Relaxed structures from a DFT study of interstitial H in amorphous InGaZnO4 of low density (5.53 g/cm³)

They can include metastable forms and reference structures, such as a clean host or a free molecule. Learned potentials proposed many of the starting structures, and made any amorphous part.

A periodic cell (Ga24HIn24O96Zn24, charge -1), relaxed in r2SCAN:
169
Lattice="13.2654 0 0 0 13.2654 0 0 0 13.2654" pbc="T T T"
In 7.617 1.784 0.074
O 11.353 3.011 0.219
Ga 2.841 1.718 0.312
O 2.789 5.626 0.293
Zn 13.12 2.224 0.743
Zn 10.404 9.529 0.652
O 5.55 4.191 0.857
O 6.743 8.714 0.861
O 3.661 8.539 1.022
O 8.741 10.756 1.011
O 6.301 0.441 1.076
O 4.176 11.969 1.228
O 1.93 0.408 1.318
O 7.99 5.736 1.276
Zn 9.982 5.961 1.268
In 10.048 12.428 1.291
In 5.075 9.984 1.395
Ga 2.324 11.843 1.356
Zn 3.76 4.639 1.629
O 3.233 2.795 1.733
O 12.141 12.54 1.74
O 8.164 2.794 1.845
Ga 7.584 7.438 1.832
O 9.441 7.827 1.783
Zn 10.21 3.055 1.87
Ga 7.079 4.283 1.862
O 11.265 9.818 2.345
Ga 5.423 13.003 2.52
O 10.224 1.26 2.588
O 10.747 4.766 2.584
O 0.153 2.165 2.672
Zn 3.345 7.695 2.678
O 1.436 11.019 2.714
Zn 8.061 10.723 2.842
O 4.043 5.924 3.027
Zn 12.721 10.906 2.978
O 6.157 11.198 2.965
In 2.298 1.567 3.103
Ga 10.229 8.632 3.258
O 9.197 12.246 3.326
In 12.078 0.707 3.359
O 6.646 7.351 3.425
O 3.912 9.892 3.465
O 3.93 0.294 3.577
O 6.68 4.511 3.696
In 8.471 0.951 3.808
O 6.457 0.536 4.004
Ga 5.54 5.996 4.046
O 11.291 7.401 4.127
O 8.774 9.396 4.064
Ga 2.031 9.907 4.131
Ga 11.034 5.56 4.179
O 2.2 8.013 4.165
Zn 0.023 3.191 4.524
Ga 5.228 10.586 4.528
O 12.211 12.289 4.528
O 0.08 9.763 4.582
O 1.872 2.688 4.726
O 8.99 2.715 4.926
Ga 8.041 4.293 4.943
Zn 7.441 8.319 4.913
Zn 10.247 11.801 4.939
O 9.35 5.64 4.985
Ga 4.954 0.408 5.141
O 11.933 1.913 5.144
O 12.471 4.861 5.133
O 5.928 9.341 5.641
O 4.874 6.263 5.728
In 12.153 8.486 5.707
O 2.115 10.963 5.713
O 9.423 0.184 5.844
In 2.917 7.021 5.808
O 4.913 11.935 5.782
Ga 10.349 1.852 5.976
O 10.912 10.341 5.966
In 0.01 11.34 6.061
O 4.497 1.797 6.207
O 2.011 5.17 6.246
In 2.977 3.317 6.349
O 7.24 4.551 6.543
Ga 0.215 5.486 6.566
O 0.38 7.295 6.55
O 7.734 7.442 6.627
Ga 9.273 6.488 6.683
O 10.65 7.688 7.089
In 3.606 10.794 7.155
O 3.012 8.54 7.293
Zn 5.848 5.646 7.365
O 7.173 1.821 7.544
O 1.478 2.442 7.527
Zn 8.526 0.397 7.598
In 6.409 8.834 7.631
O 12.976 9.861 7.614
Ga 5.457 2.373 7.733
O 4.548 4.006 7.746
O 9.835 5.077 7.704
In 10.044 9.592 7.673
O 9.994 2.084 7.778
Zn 1.085 8.582 7.838
O 8.092 10.037 7.945
O 12.981 12.491 7.879
In 8.4 3.525 7.98
O 2.738 12.352 8.248
O 12.977 4.868 8.256
In 1.192 0.574 8.365
H 3.219 5.958 8.454
O 4.985 10.096 8.567
O 5.611 7.153 8.672
Ga 0.691 3.447 8.91
Ga 12.617 11.028 9.033
O 4.822 1.527 9.215
O 7.936 12.867 9.241
In 11.067 5.5 9.284
In 3.439 7.638 9.283
O 10.83 10.608 9.317
O 7.206 4.221 9.43
O 13.022 1.954 9.544
Zn 11.04 2.128 9.467
Zn 3.733 4.691 9.475
Zn 7.905 10.878 9.6
O 1.459 8.513 9.686
Zn 6.261 0.445 9.757
O 2.166 3.544 9.996
Ga 3.191 12.419 10.034
O 2.113 0.622 10.33
O 11.69 7.258 10.287
O 10.807 3.807 10.444
O 9.199 6.21 10.461
O 4.977 12.364 10.549
O 10.234 0.835 10.635
Zn 3.685 2.125 10.63
Zn 6.247 7.432 10.565
O 6.996 9.278 10.641
In 5.032 10.199 10.737
O 2.956 10.743 10.761
O 13.262 11.069 10.75
Ga 7.976 4.912 10.904
O 2.513 6.323 10.875
In 0.439 7.086 10.902
O 4.413 8.216 11.096
Ga 8.729 13.205 11.126
Zn 10.502 10.532 11.19
Zn 0.649 1.514 11.258
O 4.306 3.992 11.284
O 8.677 11.361 11.321
O 0.077 5.104 11.498
Ga 1.412 10.068 11.457
O 7.037 0.63 11.626
Ga 10.283 7.202 11.573
O 6.578 5.958 11.671
In 2.049 4.528 11.955
O 7.489 3.573 12.21
Zn 11.645 4.452 12.162
O 9.745 8.857 12.157
O 4.028 1.185 12.347
Zn 10.848 1.522 12.324
Ga 5.767 4.415 12.311
O 1.182 8.468 12.344
O 12.698 0.817 12.559
In 3.089 7.478 12.632
In 7.734 9.867 12.61
O 1.424 2.635 12.748
O 5.777 10.785 12.715
In 5.346 12.849 12.658
O 10.852 6.084 12.882
O 11.106 11.165 12.887
In 12.899 12.095 12.998
O 9.305 0.509 13.105
O 1.483 11.257 13.062

A periodic cell (Ga24HIn24O96Zn24, charge -1), relaxed in HSE06:
169
Lattice="13.2654 0 0 0 13.2654 0 0 0 13.2654" pbc="T T T"
In 7.611 1.779 0.076
O 11.361 3.011 0.235
Ga 2.836 1.713 0.313
O 2.79 5.638 0.286
Zn 10.406 9.536 0.643
Zn 13.126 2.233 0.746
O 5.548 4.213 0.857
O 6.75 8.748 0.872
O 3.674 8.53 1.004
O 8.746 10.768 1.004
O 6.279 0.452 1.067
O 4.168 11.959 1.231
O 1.94 0.413 1.337
O 7.979 5.761 1.26
Zn 9.975 5.976 1.276
In 10.033 12.433 1.299
In 5.065 9.987 1.39
Ga 2.322 11.851 1.374
Zn 3.756 4.646 1.622
O 3.224 2.799 1.723
O 8.166 2.823 1.803
Ga 7.085 4.302 1.844
Ga 7.582 7.457 1.827
O 9.435 7.838 1.781
O 12.109 12.55 1.751
Zn 10.201 3.056 1.877
O 11.281 9.802 2.336
Ga 5.428 13.006 2.517
O 10.208 1.268 2.63
O 10.731 4.776 2.593
O 0.152 2.137 2.682
Zn 3.327 7.679 2.654
O 1.435 11.011 2.718
Zn 8.059 10.727 2.837
O 4.048 5.924 3.025
Zn 12.721 10.898 2.991
O 6.152 11.205 2.958
In 2.311 1.585 3.103
Ga 10.232 8.634 3.249
O 9.203 12.243 3.331
In 12.062 0.705 3.372
O 6.651 7.354 3.418
O 3.915 9.896 3.46
O 3.944 0.32 3.567
O 6.703 4.528 3.684
In 8.481 0.924 3.859
O 6.467 0.532 4.005
Ga 5.548 5.999 4.03
O 8.778 9.395 4.048
O 11.282 7.407 4.132
Ga 2.037 9.902 4.132
Ga 11.045 5.566 4.181
O 2.212 8.013 4.161
Zn 0.023 3.179 4.516
Ga 5.225 10.593 4.519
O 12.226 12.291 4.536
O 0.083 9.76 4.595
O 1.884 2.695 4.72
O 8.977 2.709 4.942
Ga 8.048 4.298 4.942
Zn 7.442 8.329 4.907
Zn 10.262 11.803 4.949
O 9.374 5.622 5.011
Ga 4.957 0.415 5.133
O 12.484 4.859 5.12
O 11.927 1.91 5.151
O 5.942 9.367 5.637
O 4.873 6.265 5.705
In 12.142 8.492 5.706
O 2.124 10.952 5.715
In 2.927 7.016 5.794
O 4.899 11.942 5.766
O 9.427 0.19 5.851
Ga 10.347 1.862 5.982
O 10.906 10.333 5.973
In 0.028 11.334 6.06
O 4.497 1.798 6.2
O 2.02 5.175 6.248
In 2.974 3.313 6.348
O 7.247 4.567 6.538
O 0.352 7.286 6.528
Ga 0.221 5.482 6.557
O 7.741 7.455 6.618
Ga 9.274 6.496 6.69
O 10.639 7.707 7.082
In 3.614 10.799 7.15
Zn 5.828 5.648 7.345
O 3.025 8.527 7.272
O 7.167 1.838 7.53
O 1.498 2.418 7.525
Zn 8.514 0.423 7.608
In 6.406 8.84 7.617
O 12.995 9.863 7.6
Ga 5.449 2.369 7.731
O 4.537 3.997 7.74
O 9.818 5.101 7.738
In 10.041 9.596 7.674
O 9.985 2.102 7.778
Zn 1.089 8.562 7.802
O 13.01 12.474 7.874
In 8.392 3.539 7.967
O 8.096 10.01 7.969
O 12.977 4.843 8.236
O 2.747 12.343 8.248
In 1.203 0.56 8.363
H 3.25 5.959 8.44
O 4.988 10.107 8.557
O 5.617 7.169 8.656
Ga 0.69 3.425 8.889
Ga 12.631 11.011 9.025
O 4.826 1.527 9.215
O 7.93 12.869 9.245
In 11.071 5.481 9.299
In 3.43 7.624 9.269
O 10.848 10.59 9.308
O 7.224 4.179 9.443
O 13.031 1.93 9.522
Zn 11.044 2.121 9.47
Zn 3.716 4.678 9.485
O 1.461 8.439 9.637
Zn 7.889 10.882 9.604
Zn 6.254 0.441 9.776
O 2.143 3.544 9.998
Ga 3.191 12.409 10.031
O 2.112 0.608 10.319
O 11.694 7.224 10.297
O 10.885 3.8 10.456
O 9.207 6.171 10.499
O 10.212 0.856 10.65
Zn 3.681 2.111 10.634
Zn 6.231 7.441 10.555
O 4.97 12.353 10.554
O 6.979 9.294 10.663
In 5.018 10.195 10.734
O 0 11.053 10.741
O 2.946 10.745 10.777
Ga 7.952 4.903 10.912
O 2.53 6.311 10.879
In 0.452 7.088 10.895
O 4.397 8.221 11.073
Ga 8.725 13.203 11.126
Zn 0.652 1.514 11.248
Zn 10.505 10.522 11.186
O 4.286 3.969 11.298
O 8.685 11.363 11.319
Ga 1.407 10.108 11.509
O 7.038 0.617 11.641
O 0.1 5.144 11.559
O 6.544 5.944 11.644
Ga 10.287 7.193 11.581
In 2.05 4.532 11.961
O 9.744 8.852 12.148
O 7.46 3.563 12.212
Zn 11.664 4.472 12.19
Zn 10.847 1.522 12.339
Ga 5.748 4.408 12.311
O 1.203 8.476 12.318
O 4.009 1.154 12.351
O 12.702 0.817 12.556
In 3.091 7.477 12.616
In 7.73 9.887 12.611
O 1.429 2.633 12.743
O 5.767 10.791 12.714
In 5.341 12.844 12.661
O 10.861 6.1 12.9
O 11.111 11.169 12.884
In 12.876 12.115 13.031
O 9.302 0.514 13.126
O 1.45 11.276 13.089

A periodic cell (Ga24HIn24O96Zn24, charge +1), relaxed in r2SCAN:
169
Lattice="13.2654 0 0 0 13.2654 0 0 0 13.2654" pbc="T T T"
In 7.645 1.766 0.129
O 2.823 5.631 0.078
O 11.402 3.079 0.177
Ga 2.8 1.709 0.262
Zn 13.163 2.271 0.734
Zn 10.423 9.559 0.679
O 5.645 4.03 0.772
O 6.741 8.721 0.854
O 3.625 8.611 1.027
O 8.753 10.772 1.049
O 6.304 0.444 1.077
O 7.975 5.76 1.217
O 1.91 0.431 1.343
Zn 9.973 5.979 1.251
O 4.2 11.968 1.267
In 10.066 12.436 1.334
Zn 3.848 4.636 1.431
In 5.098 9.992 1.415
Ga 2.36 11.883 1.444
O 3.229 2.83 1.633
Ga 7.125 4.275 1.821
Ga 7.582 7.451 1.823
O 9.439 7.835 1.78
O 12.163 12.534 1.795
O 8.22 2.79 1.871
Zn 10.263 3.054 1.872
O 11.274 9.826 2.376
Ga 5.433 13.012 2.526
O 10.27 1.259 2.583
O 10.748 4.786 2.557
O 0.162 2.191 2.664
Zn 3.371 7.715 2.664
O 4.115 5.936 2.822
O 1.458 11.045 2.776
Zn 8.075 10.749 2.883
Zn 12.736 10.909 3.02
O 6.169 11.202 2.988
In 2.34 1.654 3.077
Ga 10.212 8.643 3.259
In 12.12 0.706 3.387
O 6.652 7.36 3.415
O 9.223 12.261 3.37
O 3.927 9.862 3.496
O 3.932 0.334 3.567
O 6.712 4.514 3.648
In 8.492 0.965 3.805
Ga 5.539 5.974 3.942
O 6.471 0.545 4.004
O 11.26 7.399 4.125
O 2.185 7.978 4.124
O 8.778 9.406 4.099
Ga 2.045 9.883 4.146
Ga 11.04 5.56 4.16
Zn 0.027 3.207 4.475
Ga 5.237 10.592 4.54
O 0.094 9.751 4.595
O 12.245 12.295 4.579
O 1.914 2.837 4.663
O 9.005 2.708 4.933
Ga 8.046 4.278 4.912
Zn 7.407 8.342 4.901
O 9.378 5.599 5.016
Zn 10.287 11.813 4.978
Ga 4.96 0.42 5.127
O 11.959 1.932 5.149
O 12.489 4.87 5.105
O 4.829 6.185 5.616
In 12.146 8.471 5.677
O 5.914 9.355 5.685
In 2.907 6.999 5.753
O 2.131 10.855 5.778
O 4.917 11.951 5.783
O 9.463 0.19 5.886
Ga 10.377 1.859 5.983
O 10.966 10.339 6.006
In 0.017 11.29 6.105
O 4.47 1.812 6.18
In 2.974 3.321 6.351
O 2.057 5.192 6.447
O 7.203 4.513 6.503
Ga 0.235 5.484 6.524
O 0.378 7.283 6.474
O 7.678 7.395 6.593
Ga 9.259 6.516 6.66
O 10.668 7.66 7.116
Zn 5.874 5.712 7.225
In 3.665 10.772 7.157
O 3.065 8.399 7.313
O 7.156 1.781 7.485
O 1.435 2.392 7.469
Zn 8.51 0.364 7.583
Ga 5.444 2.328 7.691
In 6.45 8.82 7.654
In 10.124 9.593 7.724
O 13.027 9.813 7.689
O 10.013 2.179 7.769
O 4.588 4.019 7.753
O 9.685 5.17 7.825
Zn 1.123 8.504 7.804
In 8.338 3.5 7.928
O 13.016 12.453 7.928
O 8.151 9.979 7.991
O 12.957 4.829 8.201
O 2.804 12.328 8.237
In 1.253 0.523 8.303
O 4.947 9.964 8.601
O 5.686 7.07 8.68
Ga 0.714 3.419 8.864
In 11.185 5.553 9.116
Ga 12.677 10.994 9.093
O 4.804 1.463 9.155
O 7.949 12.867 9.249
In 3.605 7.697 9.278
O 10.87 10.63 9.36
Zn 10.979 2.195 9.462
Zn 4.011 4.437 9.528
O 12.911 2.101 9.607
O 7.381 4.034 9.613
O 1.489 8.081 9.589
Zn 7.972 10.866 9.625
Zn 6.252 0.412 9.745
O 2.205 3.423 9.923
Ga 3.187 12.367 10.043
O 2.024 0.54 10.287
O 11.484 7.246 10.274
O 3.228 5.961 10.416
O 10.462 4.076 10.504
Zn 6.839 7.241 10.453
O 4.989 12.316 10.531
Zn 3.655 1.934 10.614
O 10.127 1.03 10.678
O 7.056 9.227 10.651
O 2.939 10.69 10.738
O 8.64 6.382 10.813
In 5.088 10.165 10.771
O 0.002 10.957 10.828
Ga 8.599 4.488 10.863
In 0.244 7.188 10.918
O 4.343 8.297 11.14
Ga 8.706 13.249 11.136
Zn 0.62 1.534 11.229
H 4.938 6.074 11.247
Zn 10.533 10.58 11.232
O 4.414 3.629 11.347
O 0.134 5.169 11.349
O 8.693 11.404 11.342
O 7.015 0.69 11.636
O 5.836 6.013 11.641
Ga 10.091 7.216 11.592
Ga 1.465 10.133 11.633
In 2.155 4.519 11.745
Ga 5.916 4.235 12.213
Zn 11.734 4.545 12.199
O 9.75 8.911 12.185
O 3.86 0.945 12.309
O 7.71 3.646 12.296
O 1.253 8.41 12.286
Zn 10.858 1.519 12.385
O 12.703 0.831 12.574
In 3.195 7.513 12.634
In 7.76 9.89 12.637
O 1.421 2.684 12.68
O 5.809 10.794 12.727
In 5.362 12.837 12.664
O 10.84 6.129 12.842
O 11.127 11.203 12.929
O 9.319 0.499 13.126
In 12.919 12.133 13.087
O 1.493 11.256 13.161

A periodic cell (Ga24HIn24O96Zn24, charge +1), relaxed in HSE06:
169
Lattice="13.2654 0 0 0 13.2654 0 0 0 13.2654" pbc="T T T"
In 7.645 1.759 0.125
O 2.811 5.65 0.059
O 11.408 3.074 0.185
Ga 2.799 1.708 0.263
Zn 13.169 2.282 0.735
Zn 10.423 9.567 0.673
O 5.638 4.069 0.777
O 6.75 8.752 0.865
O 3.638 8.602 1.025
O 8.758 10.782 1.042
O 6.284 0.457 1.061
O 7.971 5.781 1.206
Zn 9.971 5.992 1.257
O 4.196 11.957 1.271
In 10.055 12.437 1.343
O 1.926 0.434 1.358
Zn 3.834 4.652 1.424
In 5.093 9.996 1.407
Ga 2.359 11.886 1.453
O 3.216 2.839 1.625
O 8.224 2.819 1.823
Ga 7.13 4.293 1.805
Ga 7.583 7.465 1.818
O 9.437 7.845 1.781
O 12.136 12.54 1.806
Zn 10.253 3.056 1.878
O 11.293 9.81 2.368
Ga 5.443 13.013 2.517
O 10.255 1.264 2.621
O 10.742 4.796 2.564
O 0.162 2.167 2.671
Zn 3.362 7.708 2.663
O 4.112 5.934 2.83
O 1.464 11.036 2.78
Zn 8.081 10.745 2.881
Zn 12.742 10.9 3.032
O 6.169 11.208 2.977
In 2.352 1.666 3.072
Ga 10.222 8.641 3.252
In 12.109 0.705 3.397
O 6.655 7.358 3.406
O 9.236 12.252 3.377
O 3.954 0.361 3.55
O 3.933 9.867 3.492
O 6.734 4.528 3.638
In 8.508 0.934 3.856
Ga 5.546 5.974 3.931
O 6.488 0.543 3.997
O 11.264 7.405 4.131
O 2.208 7.982 4.146
O 8.788 9.398 4.089
Ga 11.053 5.567 4.161
Ga 2.058 9.883 4.155
Zn 0.031 3.195 4.473
Ga 5.241 10.599 4.528
O 0.105 9.75 4.614
O 12.27 12.299 4.586
O 1.92 2.811 4.67
O 9 2.704 4.94
Ga 8.059 4.284 4.907
Zn 7.412 8.342 4.894
O 9.402 5.588 5.035
Zn 10.313 11.818 4.988
Ga 4.971 0.432 5.109
O 12.5 4.865 5.097
O 11.955 1.926 5.154
O 4.837 6.191 5.602
In 12.144 8.476 5.681
O 5.935 9.38 5.675
In 2.923 6.99 5.76
O 2.151 10.847 5.788
O 4.916 11.964 5.759
O 9.467 0.198 5.889
Ga 10.377 1.871 5.987
O 10.981 10.344 6.023
In 0.039 11.284 6.107
O 4.471 1.808 6.173
In 2.969 3.313 6.349
O 2.055 5.186 6.419
O 7.223 4.526 6.497
Ga 0.236 5.481 6.519
O 0.349 7.275 6.478
O 7.676 7.397 6.589
Ga 9.26 6.525 6.664
O 10.648 7.692 7.096
Zn 5.888 5.731 7.207
In 3.686 10.814 7.153
O 3.076 8.357 7.333
O 7.158 1.803 7.475
O 1.448 2.38 7.479
Zn 8.496 0.385 7.586
In 6.438 8.83 7.636
Ga 5.443 2.324 7.682
O 4.581 4.007 7.736
In 10.111 9.604 7.717
O 13.071 9.825 7.689
O 10.008 2.197 7.767
O 9.688 5.194 7.844
Zn 1.126 8.477 7.809
In 8.341 3.519 7.92
O 13.04 12.452 7.92
O 8.148 9.954 8.008
O 12.952 4.813 8.193
O 2.818 12.346 8.237
In 1.265 0.517 8.297
O 4.972 10.019 8.574
O 5.688 7.094 8.668
Ga 0.711 3.408 8.86
In 11.192 5.524 9.129
Ga 12.681 10.992 9.081
O 4.816 1.478 9.159
O 7.942 12.867 9.248
In 3.59 7.638 9.278
O 10.882 10.614 9.347
Zn 10.969 2.179 9.468
Zn 4.025 4.384 9.53
O 12.903 2.106 9.609
O 7.395 4.033 9.601
O 1.475 7.942 9.564
Zn 7.943 10.865 9.625
Zn 6.245 0.409 9.762
O 2.191 3.425 9.928
Ga 3.183 12.368 10.043
O 2.021 0.538 10.276
O 11.474 7.214 10.28
O 3.291 5.922 10.422
O 10.452 4.079 10.516
Zn 6.824 7.242 10.457
O 4.979 12.311 10.536
Zn 3.653 1.916 10.625
O 10.122 1.022 10.692
O 7.027 9.237 10.671
O 2.92 10.702 10.744
O 8.622 6.378 10.837
In 5.065 10.16 10.758
O 13.262 10.946 10.813
Ga 8.586 4.489 10.866
In 0.217 7.189 10.94
O 4.288 8.312 11.118
Ga 8.703 13.24 11.131
Zn 0.619 1.534 11.227
H 4.906 6.044 11.22
Zn 10.533 10.574 11.226
O 8.696 11.401 11.334
O 4.41 3.601 11.365
O 0.143 5.184 11.384
O 7.021 0.671 11.647
O 5.803 6.008 11.622
Ga 10.077 7.213 11.593
Ga 1.45 10.159 11.648
In 2.158 4.524 11.738
Ga 5.899 4.244 12.22
Zn 11.731 4.558 12.221
O 9.741 8.91 12.177
O 3.845 0.917 12.317
O 7.681 3.631 12.279
O 1.246 8.425 12.264
Zn 10.862 1.503 12.402
O 12.711 0.824 12.579
In 3.179 7.53 12.633
In 7.752 9.907 12.635
O 1.429 2.683 12.676
O 5.794 10.794 12.717
In 5.357 12.829 12.664
O 10.839 6.145 12.847
O 11.132 11.206 12.925
O 9.319 0.499 13.146
In 12.902 12.142 13.119
O 1.466 11.267 13.178

A periodic cell (Ga24HIn24O96Zn24, charge +1), relaxed in r2SCAN:
169
Lattice="13.2654 0 0 0 13.2654 0 0 0 13.2654" pbc="T T T"
In 7.532 1.889 0.049
O 11.395 3.113 0.198
Ga 2.755 1.74 0.282
Zn 10.431 9.589 0.625
Zn 13.104 2.266 0.734
O 6.791 8.801 0.837
O 3.701 8.521 0.879
O 5.484 4.06 1.027
O 8.79 10.845 1.03
O 6.319 0.484 1.102
O 7.875 5.826 1.144
Zn 9.894 5.97 1.17
O 4.213 11.958 1.245
O 1.919 0.389 1.309
In 10.021 12.539 1.308
In 5.105 9.99 1.362
Ga 2.381 11.854 1.396
O 3.007 2.889 1.684
O 8.21 2.911 1.731
Zn 3.745 4.645 1.749
Zn 10.21 3.057 1.836
Ga 7.09 4.349 1.847
Ga 7.597 7.511 1.811
O 9.451 7.832 1.778
O 12.111 12.528 1.792
O 11.41 9.73 2.251
O 10.636 4.811 2.501
Ga 5.488 13.02 2.547
O 10.21 1.265 2.589
O 0.123 2.073 2.644
Zn 3.445 7.761 2.591
O 1.472 11 2.709
Zn 8.116 10.77 2.859
O 4.127 5.99 3.037
Zn 12.74 10.884 3.006
O 6.21 11.216 2.961
In 2.301 1.522 3.082
Ga 10.316 8.641 3.202
In 12.041 0.652 3.425
O 3.989 9.846 3.413
O 9.291 12.236 3.41
O 6.76 7.402 3.464
O 3.984 0.327 3.578
O 6.79 4.581 3.715
In 8.532 0.886 3.93
O 6.507 0.526 4.046
Ga 11.121 5.581 4.049
Ga 5.635 6.054 4.076
O 11.324 7.413 4.113
O 2.275 7.985 4.08
O 8.935 9.491 4.056
Ga 2.065 9.856 4.091
Zn 0.036 3.115 4.381
Ga 5.287 10.569 4.499
O 0.129 9.706 4.56
O 12.24 12.216 4.58
O 1.869 2.6 4.714
O 12.652 4.867 4.778
Ga 8.163 4.319 4.924
Zn 7.616 8.397 4.888
O 9.008 2.698 4.956
Zn 10.303 11.701 5.043
O 9.582 5.534 5.088
Ga 4.996 0.417 5.161
O 11.959 1.902 5.162
O 6.037 9.338 5.608
In 2.968 6.966 5.707
In 12.247 8.392 5.709
O 2.179 10.861 5.69
O 4.98 6.303 5.767
O 4.941 11.917 5.762
O 9.492 0.194 5.912
Ga 10.394 1.889 6.019
O 11.027 10.212 6.072
In 0.061 11.194 6.092
O 4.584 1.823 6.23
O 2.173 5.093 6.197
In 2.98 3.195 6.338
Ga 0.354 5.366 6.258
O 0.536 7.167 6.308
O 7.534 4.902 6.551
O 8.297 7.862 6.668
Ga 9.343 6.359 6.757
In 3.627 10.823 7.122
O 10.945 7.435 7.242
Zn 5.909 5.558 7.434
O 2.918 8.285 7.404
O 7.21 1.974 7.481
O 1.534 2.315 7.533
Zn 8.55 0.509 7.615
In 6.607 8.954 7.584
In 9.961 9.328 7.615
O 12.877 4.588 7.746
O 13.233 9.642 7.689
O 10.02 2.214 7.797
Ga 5.484 2.441 7.793
O 4.499 4.063 7.791
O 8.16 10.283 7.879
O 12.986 12.294 7.886
In 8.419 3.622 8.046
Zn 1.041 8.115 7.956
O 9.749 5.225 8.126
O 2.773 12.372 8.19
In 1.117 0.472 8.332
O 4.9 9.907 8.513
O 5.933 7.196 8.585
Ga 0.544 3.357 8.752
In 11.569 5.809 8.924
Ga 12.616 10.802 8.997
In 3.98 7.794 9.106
O 4.826 1.522 9.203
O 6.93 4.275 9.264
O 10.827 10.393 9.263
O 7.983 13.015 9.265
O 12.974 1.803 9.432
O 0.576 6.846 9.357
Zn 11.07 2.405 9.476
Zn 3.699 4.562 9.51
H 1.475 6.427 9.575
Zn 8.138 11.026 9.578
Zn 6.277 0.484 9.786
O 1.867 3.735 9.925
Ga 3.192 12.418 9.975
O 2.979 6.277 10.145
O 11.622 4.141 10.241
O 2.088 0.596 10.308
O 11.339 7.369 10.363
O 4.966 12.4 10.515
Zn 6.61 7.531 10.633
O 7.113 9.46 10.569
O 2.965 10.694 10.613
O 9.988 1.366 10.669
Zn 3.663 1.938 10.654
In 5.148 10.309 10.699
O 13.239 10.802 10.727
O 8.374 6.502 10.759
Ga 7.366 4.933 10.893
O 4.623 8.343 11.031
Ga 8.748 0.099 11.153
Zn 0.575 1.528 11.184
Zn 10.58 10.489 11.16
O 4.044 3.716 11.335
In 13.164 7.266 11.344
O 8.826 11.514 11.313
O 5.874 5.92 11.538
Ga 9.875 7.176 11.534
Ga 1.502 10.219 11.57
O 6.999 0.659 11.652
In 2.023 4.514 11.884
O 1.495 8.415 11.941
O 7.087 3.625 12.181
Zn 11.749 4.556 12.152
O 9.663 8.907 12.184
O 0.252 5.489 12.251
O 3.94 1.066 12.395
Zn 10.827 1.629 12.361
In 3.405 7.422 12.4
O 12.643 0.826 12.526
Ga 5.291 4.464 12.505
In 7.801 10.02 12.598
O 1.352 2.633 12.673
O 10.699 6.094 12.741
O 5.822 10.843 12.693
In 5.362 12.876 12.701
O 11.157 11.171 12.851
O 9.286 0.6 13.104
O 1.484 11.284 13.098
In 12.891 12.157 13.119
O 3.345 5.523 13.207
